Relaxed crystal structures

Li3YAs2 (P-3m1), relaxed in r2SCAN:
{"group": "P-3m1", "cell": {"a": 4.222, "c": 6.782}, "sites": [["Li", "1a", 0, 0, 0], ["Li", "2d", "1/3", "2/3", 0.1467], ["Y", "1b", 0, 0, 0.5], ["As", "2d", "1/3", "2/3", 0.7513]]}

LiGe2As3 (Imm2), relaxed in r2SCAN:
{"group": "Imm2", "cell": {"a": 3.947, "b": 11.99, "c": 5.836}, "sites": [["Li", "2a", 0, 0, 0], ["Ge", "4d", 0, 0.3351, 0.0255], ["As", "4d", 0, 0.1675, 0.2666], ["As", "2b", 0, 0.5, 0.2524]]}

LiGe2As3 (Cc), relaxed in r2SCAN:
{"group": "Cc", "cell": {"a": 6.907, "b": 12.242, "c": 6.835, "beta": 108.11}, "sites": [["Li", "4a", 0, 0.0741, 0], ["Ge", "4a", 0.027, 0.4142, -0.0028], ["Ge", "4a", 0.0017, 0.7429, -0.0056], ["As", "4a", 0.3814, 0.0756, 0.1184], ["As", "4a", 0.3881, 0.4027, 0.1262], ["As", "4a", 0.3832, 0.7499, 0.112]]}

LiGe2As3 (Cc), relaxed in HSE06:
{"group": "Cc", "cell": {"a": 6.906, "b": 12.237, "c": 6.835, "beta": 108.2}, "sites": [["Li", "4a", 0, 0.0742, 0], ["Ge", "4a", 0.0271, 0.414, -0.0026], ["Ge", "4a", 0.0018, 0.7429, -0.0053], ["As", "4a", 0.3819, 0.0756, 0.1183], ["As", "4a", 0.3888, 0.4028, 0.1266], ["As", "4a", 0.3831, 0.75, 0.1124]]}

LiSi2As3 (Cmc21), relaxed in r2SCAN:
{"group": "Cmc2_1", "cell": {"a": 11.817, "b": 6.892, "c": 6.383}, "sites": [["Li", "4a", 0, 0.3499, 0], ["Si", "8b", 0.1654, 0.8431, 0.0038], ["As", "8b", 0.1748, 0.8326, 0.3795], ["As", "4a", 0, 0.2995, 0.3881]]}

LiSi6As3 (Cc), relaxed in r2SCAN:
{"group": "Cc", "cell": {"a": 6.711, "b": 19.644, "c": 6.68, "beta": 108.98}, "sites": [["Li", "4a", 0, 0.0465, 0], ["Si", "4a", -0.0017, 0.2543, -0.0006], ["Si", "4a", 0.0266, 0.4469, -0.0055], ["Si", "4a", 0.0051, 0.6485, -0.0028], ["Si", "4a", -0.0058, 0.8425, -0.0022], ["As", "4a", 0.3875, 0.0461, 0.1153], ["Si", "4a", 0.3714, 0.245, 0.1247], ["As", "4a", 0.3874, 0.4408, 0.1214], ["As", "4a", 0.3819, 0.653, 0.1207], ["Si", "4a", 0.3712, 0.8529, 0.1175]]}

Li3GaAs2 (Cmce), relaxed in r2SCAN:
{"group": "Cmce", "cell": {"a": 11.952, "b": 12.125, "c": 5.986}, "sites": [["Ga", "8d", 0.1342, 0, 0], ["Li", "8d", 0.3828, 0, 0], ["Li", "16g", 0.1214, 0.2566, -0.0145], ["As", "8f", 0, 0.1178, 0.2151], ["As", "8e", 0.25, 0.8794, 0.25]]}

LiSi6As3 (C2/m), relaxed in r2SCAN:
{"group": "C2/m", "cell": {"a": 24.609, "b": 3.843, "c": 9.166, "beta": 96.77}, "sites": [["Si", "4i", -0.0006, 0, 0.1264], ["Si", "4i", 0.5459, 0, 0.5516], ["Si", "4i", 0.5461, 0, 0.8062], ["Si", "4i", 0.0907, 0, 0.2345], ["Si", "4i", 0.0933, 0, 0.4909], ["Si", "4i", 0.6372, 0, 0.9151], ["As", "4i", 0.644, 0, 0.1782], ["As", "4i", 0.1843, 0, 0.5941], ["As", "4i", 0.1913, 0, 0.8611], ["Li", "4i", 0.7107, 0, 0.4349]]}

LiSi6As3 (Cmc21), relaxed in r2SCAN:
{"group": "Cmc2_1", "cell": {"a": 19.466, "b": 6.748, "c": 6.367}, "sites": [["Li", "4a", 0, 0.3518, 0], ["Si", "8b", 0.1012, 0.8417, 0.0012], ["Si", "8b", 0.2049, 0.334, -0.0035], ["As", "4a", 0, 0.2996, 0.383], ["As", "8b", 0.1043, 0.8282, 0.3767], ["Si", "8b", 0.1973, 0.3352, 0.3707]]}
